Relaxed structures: Fm-3m TiN(100) on P63/mmc AgAlO2(10-10)

4 cells of TiN(100) on 1 of AgAlO2(10-10), with [011] along [1-210]; the film is strained by +2.1% and −4.1% in the plane and +0.5% along its normal. The learned potential PET-MAD placed the film on the substrate, for up to three pairs of terminations. DFT then relaxed up to 6 Å on each side of the interface, with the rest of the substrate held and the rest of the film rigid, and the same atoms of each slab alone.

The interface (16 Ag, 16 Al, 24 N, 32 O and 24 Ti atoms), relaxed in r2SCAN+rVV10:
112
Lattice="2.8692 0 0 0 12.2236 0 0 0 46.08" pbc="T T F"
Ag 0.002 3.053 6.924
O 2.868 0.948 7.106
O 2.867 5.158 7.106
Al 1.434 0.211 7.942
Al 1.434 5.895 7.942
O 2.868 7.041 8.644
Ag 0.001 9.167 8.646
O 2.868 11.29 8.645
Ag 1.435 3.055 9.522
O 1.435 0.957 9.631
O 1.434 5.152 9.631
Al 0 6.134 10.395
Al 2.869 12.2 10.395
O 1.435 7.079 11.21
Ag 1.436 9.167 11.181
O 1.434 11.254 11.211
Ag 0.001 3.056 12.028
O 0 0.942 12.052
O 2.869 5.169 12.052
Al 1.435 0 12.873
Al 1.435 6.112 12.873
O 0 7.065 13.701
Ag 0 9.168 13.701
O 0 11.27 13.701
O 1.435 0.954 14.529
Ag 1.435 3.056 14.529
O 1.435 5.158 14.529
Al 0 0 15.358
Al 0 6.112 15.358
O 1.435 7.065 16.186
Ag 1.435 9.168 16.186
O 1.435 11.27 16.186
O 0 0.954 17.014
Ag 0 3.056 17.014
O 0 5.158 17.014
Al 1.435 0 17.842
Al 1.435 6.112 17.842
O 0 7.065 18.671
Ag 0 9.168 18.671
O 0 11.27 18.671
O 1.435 0.954 19.499
Ag 1.435 3.056 19.499
O 1.435 5.158 19.499
Al 0 0 20.327
Al 0 6.112 20.327
O 1.435 7.069 21.172
Ag 1.437 9.168 21.174
O 1.435 11.266 21.172
O 0 0.956 21.967
Ag 0 3.056 21.998
O 0 5.156 21.967
Al 1.435 0.027 22.804
Al 1.435 6.084 22.804
O 0 7.005 23.699
Ag 0.01 9.168 23.66
O 0 11.33 23.699
O 1.434 1.03 24.417
O 1.434 5.082 24.417
Ag 1.435 3.056 24.547
Al 2.868 0.087 25.292
Al 2.868 6.024 25.292
Ag 1.451 9.171 25.988
O 1.433 6.364 26.405
O 1.433 11.969 26.405
N 2.866 1.535 28.447
N 2.866 4.573 28.447
Ti 1.432 6.145 28.389
Ti 1.432 12.187 28.389
Ti 1.432 3.054 28.584
N 2.866 7.655 28.562
Ti 1.43 9.165 28.648
N 2.866 10.676 28.562
N 1.432 0.002 30.568
Ti 2.866 1.492 30.608
N 1.432 3.054 30.559
Ti 2.866 4.615 30.608
N 1.432 6.105 30.568
N 1.431 9.165 30.633
Ti 2.866 7.599 30.651
Ti 2.866 10.732 30.65
Ti 1.432 0.003 32.71
N 2.866 1.526 32.742
Ti 1.432 3.054 32.677
N 2.866 4.58 32.742
Ti 1.432 6.104 32.71
Ti 1.432 9.165 32.714
N 2.866 7.631 32.767
N 2.866 10.7 32.767
N 1.433 3.053 34.838
N 1.433 6.109 34.838
N 1.433 9.165 34.838
N 1.433 12.221 34.838
Ti 2.866 1.526 34.867
Ti 2.866 4.582 34.867
Ti 2.866 7.638 34.867
Ti 2.866 10.694 34.867
N 2.867 1.524 36.973
Ti 1.431 3.052 36.954
N 2.867 4.58 36.973
Ti 1.431 6.108 36.954
N 2.867 7.636 36.973
Ti 1.431 9.164 36.954
N 2.867 10.692 36.973
Ti 1.431 12.22 36.954
Ti 2.867 1.524 38.963
Ti 2.867 4.58 38.963
Ti 2.867 7.636 38.963
Ti 2.867 10.691 38.963
N 1.433 3.054 39.153
N 1.433 6.11 39.153
N 1.433 9.165 39.153
N 1.433 12.221 39.153

The strained slab of Fm-3m TiN(100) alone (24 N and 24 Ti atoms), relaxed in r2SCAN+rVV10:
48
Lattice="2.8692 0 0 0 12.2236 0 0 0 24" pbc="T T F"
N 2.869 1.526 6.649
N 2.869 4.582 6.649
N 2.869 7.638 6.649
N 2.869 10.694 6.649
Ti 1.434 3.054 6.827
Ti 1.434 6.11 6.827
Ti 1.434 9.166 6.827
Ti 1.434 12.222 6.827
N 1.434 3.054 8.808
N 1.434 6.11 8.808
N 1.434 9.166 8.808
N 1.434 12.222 8.808
Ti 0 1.526 8.85
Ti 2.869 4.582 8.85
Ti 0 7.638 8.851
Ti 2.869 10.694 8.85
Ti 1.435 3.054 10.902
Ti 1.435 6.11 10.902
Ti 1.435 9.166 10.902
Ti 1.435 12.222 10.902
N 0 1.526 10.968
N 0 4.582 10.968
N 0 7.638 10.968
N 0 10.694 10.968
N 1.435 3.054 13.047
N 1.435 6.11 13.047
N 1.435 9.165 13.047
N 1.435 12.221 13.047
Ti 2.869 1.527 13.076
Ti 2.869 4.583 13.076
Ti 2.869 7.639 13.076
Ti 2.869 10.695 13.076
N 0.001 1.525 15.183
Ti 1.434 3.053 15.163
N 0.001 4.581 15.183
Ti 1.434 6.109 15.163
N 0.001 7.637 15.183
Ti 1.434 9.165 15.163
N 0.001 10.693 15.183
Ti 1.434 12.221 15.163
Ti 0.001 1.524 17.172
Ti 0.001 4.58 17.172
Ti 0.001 7.636 17.172
Ti 0.001 10.692 17.172
N 1.436 3.054 17.363
N 1.436 6.11 17.363
N 1.436 9.166 17.363
N 1.436 12.222 17.363
